Relaxed structures from a DFT study of Sb on Sn's site beside a vacancy of S in free-standing monolayer 1T-SnS2

They can include metastable forms and reference structures, such as a clean host or a free molecule. Learned potentials proposed many of the starting structures, and made any amorphous part.

A slab (S71SbSn35, charge +2, net moment 1 μB), relaxed in r2SCAN+rVV10:
107
Lattice="21.931 0 0 -10.9655 18.9928 0 0 0 19" pbc="T T F"
S 3.804 4.283 7.898
S 18.125 4.281 7.898
S -0.001 4.111 8.024
S -1.835 7.368 8.035
S 1.836 7.371 8.035
S 1.829 1.031 8.075
S 5.492 1.046 8.097
S 16.439 1.045 8.103
S 20.099 1.03 8.077
S 9.145 1.053 8.133
S 12.787 1.052 8.135
S 7.357 4.224 8.081
S 10.966 4.224 8.119
S 14.574 4.223 8.083
S 5.519 7.415 8.063
S 9.155 7.4 8.105
S 12.778 7.4 8.106
S 16.412 7.414 8.063
S 0 10.545 8.089
S -3.662 10.551 8.101
S 3.663 10.553 8.103
S 7.325 10.569 8.118
S 10.966 10.565 8.126
S 14.606 10.568 8.116
S -5.49 13.719 8.138
S -1.83 13.715 8.126
S 1.832 13.716 8.129
S 5.49 13.721 8.143
S 9.148 13.738 8.143
S 12.783 13.737 8.141
S -7.323 16.869 8.149
S -3.658 16.878 8.137
S 0.001 16.879 8.14
S 3.659 16.877 8.142
S 7.323 16.869 8.155
S 10.965 16.947 8.166
Sn 2.057 3.256 9.227
Sn 19.871 3.258 9.228
Sn 5.559 3.169 9.521
Sn 16.372 3.167 9.524
Sn 0.001 6.338 9.479
Sn 7.335 6.343 9.55
Sn 3.695 6.374 9.486
Sn 18.237 6.373 9.487
Sn -1.826 9.498 9.544
Sn 1.827 9.499 9.544
Sn 9.159 3.168 9.59
Sn 12.772 3.168 9.592
Sn 10.966 6.337 9.586
Sn 14.598 6.343 9.552
Sn 5.492 9.507 9.567
Sn 9.142 9.498 9.59
Sn 12.79 9.498 9.59
Sn 16.439 9.506 9.565
Sn -7.299 12.647 9.604
Sn 7.3 12.648 9.608
Sn 10.965 12.647 9.607
Sn -3.647 12.654 9.592
Sn 0 12.656 9.585
Sn 3.647 12.654 9.596
Sn -9.093 15.775 9.641
Sn -5.457 15.813 9.613
Sn -1.818 15.817 9.607
Sn 1.818 15.816 9.61
Sn 5.457 15.813 9.62
Sn 9.094 15.776 9.645
Sb 10.965 18.897 9.619
Sn -7.261 18.976 9.58
Sn -3.629 18.982 9.595
Sn 0 18.984 9.61
Sn 3.629 18.982 9.6
Sn 7.262 18.976 9.586
S 3.573 2.158 10.934
S 18.359 2.158 10.938
S -1.812 5.162 10.874
S 1.814 5.163 10.873
S 7.292 2.116 11.046
S 5.455 5.264 10.972
S 9.127 5.281 11.046
S 12.804 5.281 11.048
S 16.478 5.264 10.974
S -3.636 8.406 11.006
S 0 8.385 10.99
S 3.637 8.406 11.006
S 7.299 8.432 11.038
S 14.633 8.433 11.038
S -1.82 11.576 11.043
S 1.819 11.575 11.044
S 10.965 2.111 11.072
S 14.638 2.116 11.05
S 10.966 8.444 11.058
S -5.47 11.589 11.059
S 5.47 11.589 11.062
S 9.135 11.611 11.069
S 12.798 11.612 11.068
S -7.288 14.763 11.097
S -3.647 14.76 11.075
S -0.001 14.753 11.071
S 3.645 14.76 11.08
S 7.29 14.762 11.102
S 10.967 14.794 11.076
S -9.103 17.933 11.094
S -5.482 17.95 11.07
S -1.829 17.932 11.076
S 1.827 17.932 11.079
S 5.482 17.95 11.076
S 9.106 17.933 11.099

A slab (S71SbSn35, net moment 1 μB), relaxed in r2SCAN+rVV10:
107
Lattice="21.931 0 0 -10.9655 18.9928 0 0 0 19" pbc="T T F"
S 3.841 4.313 7.821
S 0.024 4.205 7.917
S 1.852 1.037 7.98
S 5.497 1.04 8.026
S 7.374 4.231 8.021
S -1.848 7.375 8.024
S 1.837 7.391 7.99
S 5.53 7.432 8.014
S -0.007 10.547 8.041
S 19.987 0.932 8.057
S 12.784 1.049 8.104
S 16.406 1.034 8.129
S 9.149 1.054 8.067
S 10.99 4.225 8.085
S 14.626 4.211 8.112
S 18.257 4.193 8.088
S 9.169 7.41 8.068
S 12.804 7.395 8.095
S 16.446 7.374 8.086
S -3.661 10.545 8.063
S 3.665 10.557 8.059
S 7.333 10.587 8.091
S 10.974 10.586 8.113
S 14.613 10.566 8.094
S -5.491 13.717 8.084
S -1.832 13.707 8.066
S 1.826 13.709 8.078
S 5.481 13.715 8.118
S -7.331 16.86 8.1
S -3.658 16.866 8.06
S -0.002 16.875 8.078
S 3.644 16.868 8.114
S 9.154 13.778 8.166
S 12.766 13.778 8.152
S 7.296 16.849 8.173
S 10.95 17.052 8.307
Sn 2.028 3.253 9.067
Sn 5.542 3.162 9.445
Sn -0.004 6.3 9.439
Sn 3.686 6.365 9.427
Sn 3.643 -0.001 9.511
Sn 20.053 3.109 9.483
Sn 9.157 3.167 9.532
Sn -3.646 6.316 9.544
Sn 7.335 6.343 9.497
Sn -5.478 9.493 9.543
Sn -1.823 9.478 9.508
Sn 1.825 9.487 9.493
Sn 5.494 9.508 9.526
Sn -0.005 12.649 9.527
Sn -3.656 12.654 9.535
Sn -5.48 15.832 9.549
Sn -1.831 15.819 9.532
Sn -3.649 18.986 9.512
Sn 16.427 3.142 9.595
Sn 12.79 3.162 9.572
Sn 10.979 6.338 9.551
Sn 14.627 6.328 9.566
Sn 9.15 9.51 9.557
Sn 12.798 9.505 9.566
Sn -7.305 12.67 9.567
Sn 3.646 12.652 9.552
Sn 7.305 12.668 9.59
Sn 10.968 12.683 9.613
Sn 1.814 15.815 9.555
Sn 5.457 15.814 9.607
Sn -0.008 18.985 9.551
Sn 3.627 18.98 9.588
Sn 7.262 18.976 9.611
Sn 9.101 15.836 9.697
Sn -9.119 15.855 9.674
Sb 21.859 0.099 9.785
S 3.573 2.193 10.836
S 1.844 5.144 10.796
S 5.471 5.269 10.905
S 0.023 8.396 10.941
S 7.293 2.125 10.972
S 10.943 2.109 11.022
S -1.782 5.305 10.971
S 9.13 5.283 10.992
S 12.789 5.283 11.03
S 16.46 5.275 11.028
S -3.639 8.432 10.993
S 3.65 8.4 10.954
S 7.307 8.431 10.991
S 10.967 8.444 11.024
S 14.631 8.445 11.022
S -5.467 11.596 11.013
S -1.821 11.582 10.988
S 1.817 11.575 10.99
S 5.464 11.576 11.025
S 12.807 11.607 11.045
S 3.62 14.744 11.04
S -3.649 14.768 11.003
S -0.015 14.753 11.005
S -1.838 17.935 10.999
S 1.794 17.923 11.034
S -5.466 17.97 10.984
S 14.584 2.11 11.056
S 18.215 2.083 11.072
S 9.134 11.599 11.051
S -7.266 14.749 11.055
S 7.266 14.727 11.1
S 10.967 14.777 11.112
S -8.981 17.906 11.126
S 5.429 17.922 11.07
S 9.003 17.884 11.179

A slab (S71SbSn35, charge +1), relaxed in r2SCAN+rVV10:
107
Lattice="21.931 0 0 -10.9655 18.9928 0 0 0 19" pbc="T T F"
S 3.831 4.286 7.808
S 18.099 4.285 7.815
S -0.001 4.106 7.889
S -1.845 7.37 7.924
S 1.846 7.371 7.922
S 1.868 1.004 8.036
S 5.508 1.032 8.045
S 20.061 1.002 8.042
S 7.366 4.225 8.018
S 14.566 4.224 8.025
S 5.534 7.424 7.987
S 16.398 7.422 7.991
S 0 10.542 7.993
S -3.67 10.551 8.023
S 3.671 10.553 8.024
S -1.832 13.708 8.047
S 16.424 1.032 8.058
S 9.15 1.052 8.064
S 12.784 1.053 8.07
S 10.967 4.23 8.063
S 9.159 7.415 8.058
S 12.773 7.415 8.06
S 7.338 10.592 8.081
S 10.966 10.599 8.116
S 14.593 10.59 8.079
S -5.497 13.722 8.094
S 1.834 13.709 8.051
S 5.497 13.724 8.101
S -7.335 16.857 8.145
S -3.659 16.866 8.073
S 0.002 16.874 8.062
S 3.662 16.867 8.083
S 9.167 13.79 8.18
S 12.763 13.789 8.176
S 7.333 16.858 8.155
S 10.964 17.1 8.374
Sn 2.065 3.213 9.094
Sn 19.868 3.213 9.098
Sn 0.001 6.3 9.338
Sn 3.694 6.356 9.384
Sn 18.238 6.355 9.389
Sn -1.825 9.482 9.443
Sn 1.826 9.482 9.442
Sn 5.561 3.156 9.455
Sn 9.16 3.167 9.528
Sn 12.772 3.167 9.533
Sn 16.371 3.157 9.465
Sn 7.334 6.343 9.487
Sn 10.966 6.343 9.535
Sn 14.598 6.343 9.492
Sn 5.493 9.507 9.499
Sn 16.439 9.507 9.499
Sn 0 12.647 9.497
Sn -3.649 12.652 9.521
Sn 3.649 12.652 9.525
Sn -1.82 15.814 9.526
Sn 1.821 15.814 9.531
Sn -7.283 18.985 9.546
Sn -3.63 18.981 9.527
Sn 0 18.983 9.534
Sn 3.631 18.981 9.538
Sn 9.144 9.512 9.555
Sn 12.788 9.512 9.556
Sn -7.304 12.668 9.582
Sn 7.305 12.668 9.587
Sn 10.966 12.679 9.633
Sn -5.464 15.821 9.574
Sn 5.464 15.821 9.585
Sn 7.284 18.985 9.558
Sn -9.105 15.832 9.716
Sn 9.105 15.832 9.721
Sb 0.001 0.061 9.928
S -1.803 5.133 10.743
S 1.806 5.133 10.74
S 3.603 2.189 10.871
S 18.331 2.19 10.88
S 5.457 5.27 10.892
S 16.475 5.271 10.899
S -3.625 8.388 10.913
S 0.001 8.354 10.869
S 3.626 8.387 10.911
S 7.31 2.123 10.983
S 10.964 2.11 11.006
S 14.62 2.125 10.992
S 9.128 5.283 10.986
S 12.802 5.284 10.99
S 7.292 8.43 10.98
S 10.966 8.442 11.016
S 14.639 8.431 10.982
S -5.452 11.575 11.002
S -1.813 11.558 10.952
S 1.813 11.557 10.953
S 5.453 11.573 11.005
S -0.001 14.745 10.985
S -3.629 14.753 11.008
S 3.628 14.752 11.015
S -1.819 17.929 10.999
S 1.816 17.929 11.004
S -5.45 17.961 11.015
S 5.45 17.961 11.027
S 9.123 11.6 11.058
S 12.81 11.601 11.057
S -7.251 14.74 11.089
S 7.253 14.738 11.097
S 10.967 14.779 11.142
S -8.981 17.899 11.185
S 8.985 17.898 11.192

A slab (S71SbSn35, charge +2, net moment 1 μB), relaxed in HSE06:
107
Lattice="21.9573 0 0 -10.9787 19.0156 0 0 0 19" pbc="T T F"
S 3.816 4.292 7.909
S 18.142 4.292 7.912
S -0.001 4.114 8.05
S 1.828 1.036 8.1
S 5.501 1.048 8.117
S 16.456 1.048 8.119
S 20.13 1.037 8.103
S 9.155 1.053 8.15
S 7.368 4.231 8.095
S 10.979 4.23 8.131
S 14.59 4.231 8.096
S -1.836 7.379 8.063
S 1.835 7.379 8.062
S 5.525 7.427 8.081
S 9.164 7.411 8.119
S 12.794 7.411 8.119
S 16.432 7.426 8.082
S -3.665 10.565 8.128
S 0 10.557 8.119
S 3.664 10.565 8.127
S 7.332 10.584 8.136
S 10.979 10.582 8.141
S 14.626 10.584 8.136
S 12.802 1.053 8.15
S -5.495 13.739 8.164
S -1.832 13.731 8.154
S 1.831 13.731 8.154
S 5.495 13.739 8.164
S 9.157 13.758 8.163
S 12.8 13.757 8.163
S -7.333 16.894 8.175
S -3.664 16.897 8.162
S 0 16.897 8.162
S 3.663 16.897 8.163
S 7.333 16.895 8.176
S 10.979 16.966 8.178
Sn 2.07 3.266 9.221
Sn 19.887 3.267 9.227
Sn 5.573 3.173 9.521
Sn 16.384 3.173 9.523
Sn 0 6.34 9.491
Sn 3.701 6.385 9.49
Sn 18.256 6.386 9.492
Sn 9.172 3.173 9.588
Sn 12.785 3.173 9.589
Sn 10.979 6.346 9.583
Sn 7.344 6.353 9.551
Sn 14.613 6.353 9.552
Sn -1.829 9.51 9.557
Sn 1.828 9.509 9.556
Sn 5.499 9.52 9.572
Sn 9.153 9.512 9.589
Sn 12.804 9.512 9.589
Sn 16.458 9.52 9.573
Sn -7.307 12.664 9.611
Sn -3.651 12.671 9.603
Sn 0 12.672 9.598
Sn 3.651 12.671 9.602
Sn 7.308 12.664 9.611
Sn 10.979 12.665 9.609
Sn -5.464 15.834 9.625
Sn -1.821 15.837 9.616
Sn 1.82 15.837 9.616
Sn 5.464 15.834 9.625
Sb 10.979 18.904 9.617
Sn -7.269 19.005 9.586
Sn -3.632 19.006 9.601
Sn 0 19.008 9.61
Sn 3.631 19.006 9.602
Sn 7.269 19.005 9.588
Sn -9.101 15.796 9.651
Sn 9.101 15.796 9.651
S 3.583 2.166 10.918
S 18.372 2.165 10.921
S -1.82 5.166 10.863
S 1.821 5.164 10.859
S 7.307 2.121 11.033
S 14.65 2.121 11.034
S 5.464 5.27 10.956
S 9.14 5.289 11.028
S 12.817 5.288 11.029
S 16.493 5.27 10.958
S -3.645 8.417 10.999
S 0 8.392 10.986
S 3.645 8.416 10.998
S 7.31 8.444 11.023
S 14.647 8.444 11.024
S 10.979 8.455 11.039
S -1.823 11.591 11.04
S 1.823 11.59 11.039
S 10.978 2.116 11.055
S -5.479 11.604 11.052
S 5.478 11.604 11.052
S 9.146 11.626 11.054
S 12.811 11.626 11.054
S -7.297 14.781 11.091
S -3.651 14.781 11.07
S 0 14.775 11.065
S 3.65 14.78 11.07
S 7.297 14.781 11.091
S 10.979 14.815 11.063
S -9.118 17.956 11.083
S -5.489 17.976 11.061
S -1.83 17.957 11.066
S 1.829 17.957 11.066
S 5.489 17.976 11.062
S 9.119 17.956 11.084

A slab (S71SbSn35, charge -1), relaxed in r2SCAN+rVV10:
107
Lattice="21.931 0 0 -10.9655 18.9928 0 0 0 19" pbc="T T F"
S 3.848 4.334 7.831
S 1.857 1.075 7.917
S 0.049 4.296 7.907
S 19.938 0.885 8.022
S 5.489 1.049 8.016
S 7.371 4.233 8.024
S 1.84 7.42 8.017
S 5.527 7.437 8.025
S -3.659 16.871 8.05
S 12.773 1.046 8.097
S 16.39 1.043 8.131
S 9.141 1.058 8.063
S 10.996 4.22 8.081
S 14.665 4.203 8.137
S 16.479 7.342 8.117
S -1.85 7.385 8.061
S 9.168 7.402 8.059
S 12.82 7.38 8.088
S -3.652 10.55 8.065
S -0.012 10.561 8.055
S 3.663 10.563 8.069
S 7.325 10.578 8.081
S 10.976 10.574 8.084
S 14.626 10.552 8.073
S -5.484 13.722 8.063
S -1.835 13.715 8.069
S 1.816 13.712 8.08
S 5.464 13.703 8.103
S 9.141 13.756 8.124
S 12.771 13.765 8.112
S 7.262 16.836 8.142
S -7.326 16.865 8.057
S -0.013 16.878 8.077
S 3.621 16.867 8.1
S 10.945 16.983 8.215
S 18.397 4.12 8.277
Sn 1.986 3.288 9.039
Sn 5.519 3.167 9.444
Sn 3.677 6.375 9.446
Sn 3.607 0.006 9.481
Sn 7.301 0 9.504
Sn 9.152 3.169 9.53
Sn -0.008 6.301 9.474
Sn 7.333 6.343 9.498
Sn 10.987 6.335 9.539
Sn -5.467 9.482 9.538
Sn -1.823 9.476 9.53
Sn 1.825 9.497 9.51
Sn 5.494 9.51 9.534
Sn 9.153 9.509 9.537
Sn 12.805 9.499 9.539
Sn -7.307 12.671 9.533
Sn -3.662 12.657 9.53
Sn -0.011 12.654 9.534
Sn -5.495 15.843 9.526
Sn -1.842 15.827 9.532
Sn -0.013 18.99 9.548
Sb 21.788 0.108 9.625
Sn 16.476 3.132 9.648
Sn 12.803 3.159 9.568
Sn -3.61 6.283 9.618
Sn 14.649 6.315 9.581
Sn 3.643 12.655 9.552
Sn 7.305 12.668 9.569
Sn 10.969 12.685 9.571
Sn 1.808 15.821 9.551
Sn 5.451 15.811 9.583
Sn 9.094 15.839 9.635
Sn -9.134 15.871 9.628
Sn 3.628 18.984 9.582
Sn 7.253 18.981 9.595
Sn -1.702 3.03 9.829
S 3.539 2.2 10.807
S 1.863 5.165 10.821
S 5.478 5.275 10.912
S 7.281 2.132 10.967
S 10.932 2.113 11.016
S 9.135 5.286 10.987
S 12.784 5.284 11.027
S 0.038 8.43 10.962
S 3.667 8.416 10.974
S 7.32 8.435 10.987
S 10.972 8.446 11.003
S -3.655 8.463 11.013
S 14.623 8.452 11.014
S -5.481 11.606 10.995
S -1.83 11.599 10.995
S 1.822 11.594 11
S 5.473 11.583 11.022
S 9.143 11.598 11.022
S 12.803 11.606 11.009
S -7.282 14.748 11.014
S 3.619 14.744 11.031
S -3.666 14.778 10.992
S -0.021 14.764 11.005
S -1.847 17.944 10.994
S 1.786 17.924 11.028
S -5.479 17.978 10.958
S 14.558 2.104 11.061
S 16.446 5.279 11.082
S -1.758 5.451 11.102
S 7.276 14.722 11.068
S 10.956 14.772 11.062
S -8.966 17.896 11.081
S 5.417 17.896 11.052
S 9.005 17.87 11.125
S 18.11 1.99 11.169

A slab (S71SbSn35, charge -2, net moment 1 μB), relaxed in r2SCAN+rVV10:
107
Lattice="21.931 0 0 -10.9655 18.9928 0 0 0 19" pbc="T T F"
S 1.876 0.964 7.932
S 0.012 4.398 7.857
S 19.986 0.887 7.993
S 5.483 1.04 8.042
S 9.141 1.052 8.045
S 7.319 4.222 8.041
S 3.706 4.251 7.979
S -1.856 7.414 8.037
S 1.846 7.437 8.009
S 5.497 7.402 8.036
S -3.664 10.568 8.043
S -0.006 10.58 8.021
S 3.667 10.58 8.044
S -1.835 13.724 8.038
S 1.828 13.724 8.05
S -3.656 16.876 8.041
S -0.003 16.886 8.048
S 12.792 1.048 8.074
S 16.424 1.041 8.117
S 10.985 4.22 8.063
S 14.664 4.207 8.113
S 9.152 7.395 8.057
S 12.812 7.382 8.077
S 16.468 7.356 8.092
S 7.323 10.577 8.077
S 10.97 10.577 8.092
S 14.619 10.56 8.074
S -5.489 13.721 8.065
S 5.479 13.717 8.095
S 9.147 13.757 8.147
S 12.772 13.76 8.136
S 7.282 16.843 8.147
S -7.32 16.859 8.095
S 3.642 16.876 8.082
S 18.366 4.154 8.21
S 10.955 16.95 8.23
Sn 1.785 3.203 9.279
Sn 3.619 0.007 9.536
Sn 7.298 0.004 9.505
Sn 10.96 0.004 9.519
Sn 5.457 3.153 9.501
Sn 9.134 3.166 9.513
Sn 12.809 3.161 9.544
Sn -0.003 6.324 9.459
Sn 3.635 6.337 9.484
Sn 7.305 6.327 9.503
Sn 10.976 6.33 9.526
Sn -5.469 9.487 9.525
Sn -1.825 9.492 9.501
Sn 1.826 9.501 9.487
Sn 5.48 9.499 9.517
Sn 9.143 9.5 9.536
Sn 12.801 9.495 9.54
Sn -7.307 12.669 9.549
Sn -3.66 12.663 9.511
Sn -0.005 12.662 9.496
Sn 3.65 12.662 9.528
Sn -5.488 15.841 9.539
Sn -1.836 15.834 9.503
Sn 1.82 15.831 9.523
Sn 14.617 -0.002 9.564
Sn 18.267 -0.002 9.597
Sb -0.066 0.117 9.584
Sn 16.503 3.136 9.622
Sn -3.605 6.298 9.581
Sn 14.65 6.315 9.559
Sn 7.304 12.668 9.573
Sn 10.967 12.682 9.593
Sn 5.467 15.826 9.583
Sn -1.653 3.085 9.691
Sn -9.124 15.866 9.661
Sn 9.106 15.852 9.67
S 3.651 2.114 10.948
S 1.827 5.317 10.93
S 0.019 8.462 10.941
S 7.306 2.127 10.969
S 10.948 2.112 10.989
S 14.58 2.115 11.034
S 5.477 5.284 10.953
S 9.136 5.284 10.977
S 12.786 5.284 11.006
S 3.665 8.439 10.964
S 7.314 8.433 10.981
S 10.967 8.436 10.998
S 14.623 8.444 11.003
S -3.662 8.467 10.992
S -5.472 11.603 10.991
S -1.828 11.616 10.966
S 1.82 11.61 10.969
S 5.467 11.589 11.006
S 9.136 11.588 11.029
S 12.803 11.594 11.022
S -7.275 14.73 11.04
S -3.645 14.769 10.981
S -0.014 14.768 10.971
S 3.62 14.75 11.011
S -1.83 17.943 10.973
S 1.794 17.934 11
S 5.426 17.914 11.043
S -5.451 17.954 10.983
S 18.162 2.014 11.13
S 16.452 5.288 11.052
S -1.773 5.45 11.066
S 7.274 14.717 11.076
S 10.964 14.755 11.093
S -8.972 17.881 11.12
S 8.993 17.87 11.143

A slab (S71SbSn35, charge -2, net moment 1 μB), relaxed in HSE06:
107
Lattice="21.9573 0 0 -10.9787 19.0156 0 0 0 19" pbc="T T F"
S 1.9 0.95 7.924
S 0.018 4.435 7.877
S 19.989 0.855 7.971
S 3.732 4.269 8.015
S 5.503 1.041 8.074
S 16.428 1.044 8.129
S 9.152 1.056 8.082
S 12.797 1.053 8.1
S 7.332 4.229 8.092
S 10.994 4.229 8.109
S -1.86 7.435 8.085
S 5.506 7.414 8.092
S 9.162 7.404 8.112
S 12.826 7.394 8.13
S 16.487 7.371 8.145
S 1.856 7.459 8.058
S -3.668 10.579 8.094
S -0.007 10.59 8.07
S 3.672 10.586 8.09
S 7.332 10.58 8.123
S 10.985 10.584 8.14
S 14.637 10.569 8.125
S -5.493 13.732 8.107
S -1.838 13.736 8.079
S 1.827 13.734 8.082
S 5.482 13.72 8.121
S -7.316 16.867 8.121
S -3.656 16.89 8.076
S -0.008 16.902 8.077
S 3.638 16.89 8.098
S 14.674 4.216 8.153
S 18.375 4.168 8.245
S 9.158 13.763 8.175
S 12.793 13.772 8.175
S 7.279 16.844 8.152
S 10.972 16.953 8.235
Sn 1.798 3.21 9.264
Sn 3.622 0.006 9.542
Sn 7.308 0.001 9.525
Sn 10.972 0.002 9.535
Sb 21.877 0.108 9.517
Sn 5.467 3.149 9.532
Sn 9.145 3.168 9.543
Sn 0.001 6.333 9.489
Sn 3.638 6.349 9.524
Sn 7.312 6.333 9.545
Sn -1.827 9.503 9.538
Sn 1.83 9.515 9.523
Sn -3.664 12.677 9.542
Sn -0.006 12.676 9.522
Sn 3.654 12.675 9.548
Sn -1.838 15.85 9.523
Sn 1.821 15.847 9.529
Sn 16.516 3.135 9.637
Sn 12.82 3.163 9.565
Sn -3.609 6.31 9.614
Sn 10.989 6.338 9.562
Sn 14.668 6.322 9.593
Sn -5.475 9.5 9.565
Sn 5.487 9.509 9.556
Sn 9.155 9.511 9.572
Sn 12.816 9.507 9.577
Sn -7.313 12.684 9.579
Sn 7.312 12.68 9.59
Sn 10.981 12.7 9.615
Sn 5.469 15.838 9.58
Sn -5.493 15.858 9.558
Sn 3.652 19.012 9.564
Sn 7.303 19.009 9.584
Sn -1.666 3.097 9.705
Sn -9.126 15.888 9.675
Sn 9.107 15.868 9.668
S 3.675 2.104 10.949
S 1.833 5.332 10.943
S 7.324 2.123 10.981
S 10.962 2.112 10.995
S 14.586 2.107 11.03
S 5.485 5.285 10.973
S 9.15 5.287 10.997
S 12.801 5.285 11.021
S 7.325 8.446 11.004
S 10.981 8.448 11.02
S -3.668 8.486 11.014
S 0.022 8.48 10.96
S 3.673 8.46 10.988
S 14.639 8.455 11.024
S -5.48 11.618 11.01
S -1.828 11.632 10.983
S 1.825 11.629 10.983
S 5.477 11.606 11.017
S 9.147 11.606 11.038
S 12.816 11.611 11.036
S -7.279 14.748 11.047
S -3.648 14.788 10.99
S -0.01 14.789 10.975
S 3.626 14.771 11.004
S 5.426 17.924 11.02
S -5.453 17.968 10.981
S -1.828 17.96 10.976
S 1.799 17.95 10.992
S 18.151 1.991 11.123
S 16.469 5.288 11.063
S -1.777 5.474 11.081
S 7.276 14.735 11.066
S 10.972 14.784 11.083
S -8.973 17.898 11.106
S 8.995 17.888 11.11

A slab (S71SbSn35, charge +2, net moment 1 μB), relaxed in HSE06:
107
Lattice="21.9573 0 0 -10.9787 19.0156 0 0 0 19" pbc="T T F"
S 3.814 4.294 7.913
S 18.143 4.294 7.915
S 1.826 1.04 8.109
S 5.499 1.048 8.115
S 16.458 1.048 8.118
S 20.131 1.04 8.111
S 9.155 1.052 8.14
S 12.803 1.052 8.141
S 0 4.118 8.056
S 7.366 4.23 8.09
S 10.979 4.229 8.122
S 14.592 4.23 8.092
S -1.835 7.38 8.07
S 1.834 7.38 8.069
S 5.522 7.426 8.079
S 9.162 7.41 8.109
S 12.795 7.41 8.11
S 16.435 7.426 8.081
S -3.661 10.563 8.128
S 0 10.555 8.125
S 3.661 10.563 8.128
S 7.329 10.584 8.126
S 10.979 10.583 8.128
S 14.629 10.583 8.126
S -5.492 13.738 8.156
S -1.83 13.727 8.151
S 1.83 13.728 8.151
S 5.492 13.739 8.157
S 9.156 13.761 8.154
S 12.801 13.761 8.153
S -7.332 16.897 8.171
S -3.663 16.896 8.154
S 0 16.895 8.153
S 3.663 16.896 8.156
S 7.332 16.897 8.173
S 10.978 16.969 8.18
Sn 2.07 3.269 9.229
Sn 19.887 3.269 9.231
Sn 5.574 3.173 9.521
Sn 16.383 3.173 9.524
Sn 0 6.341 9.499
Sn 3.702 6.387 9.495
Sn 7.345 6.353 9.546
Sn 14.613 6.353 9.547
Sn 18.255 6.387 9.497
Sn 9.172 3.173 9.58
Sn 12.785 3.172 9.581
Sn 10.979 6.347 9.573
Sn -1.828 9.509 9.564
Sn 1.828 9.509 9.564
Sn 5.499 9.52 9.568
Sn 9.153 9.513 9.576
Sn 12.804 9.513 9.576
Sn 16.458 9.52 9.569
Sn -7.307 12.664 9.599
Sn -3.651 12.67 9.6
Sn 0 12.671 9.6
Sn 3.651 12.67 9.6
Sn 7.307 12.664 9.599
Sn 10.979 12.666 9.596
Sn -9.1 15.796 9.647
Sn -5.462 15.833 9.617
Sn -1.82 15.836 9.608
Sn 1.82 15.836 9.609
Sn 5.462 15.833 9.619
Sn 9.1 15.796 9.648
Sb 10.979 18.904 9.626
Sn -7.267 19.004 9.589
Sn -3.63 19.005 9.592
Sn 0 19.007 9.599
Sn 3.63 19.005 9.594
Sn 7.267 19.004 9.591
S 3.589 2.165 10.921
S 18.369 2.165 10.923
S -1.821 5.165 10.869
S 1.822 5.165 10.868
S 7.311 2.12 11.027
S 10.978 2.115 11.045
S 14.646 2.12 11.029
S 5.468 5.271 10.956
S 9.142 5.289 11.02
S 12.815 5.289 11.021
S 16.49 5.271 10.958
S -3.648 8.418 11.003
S 0 8.392 10.994
S 3.648 8.417 11.001
S 7.313 8.446 11.015
S 14.644 8.446 11.016
S 10.979 8.457 11.026
S -5.481 11.606 11.046
S -1.825 11.593 11.042
S 1.825 11.593 11.042
S 5.481 11.605 11.046
S 9.146 11.627 11.041
S 12.811 11.627 11.041
S -7.295 14.778 11.083
S -3.65 14.781 11.064
S 0 14.777 11.061
S 3.649 14.78 11.065
S 7.295 14.777 11.084
S 10.979 14.812 11.055
S -9.114 17.952 11.086
S -5.484 17.974 11.057
S -1.828 17.957 11.056
S 1.827 17.957 11.057
S 5.484 17.973 11.059
S 9.115 17.952 11.087
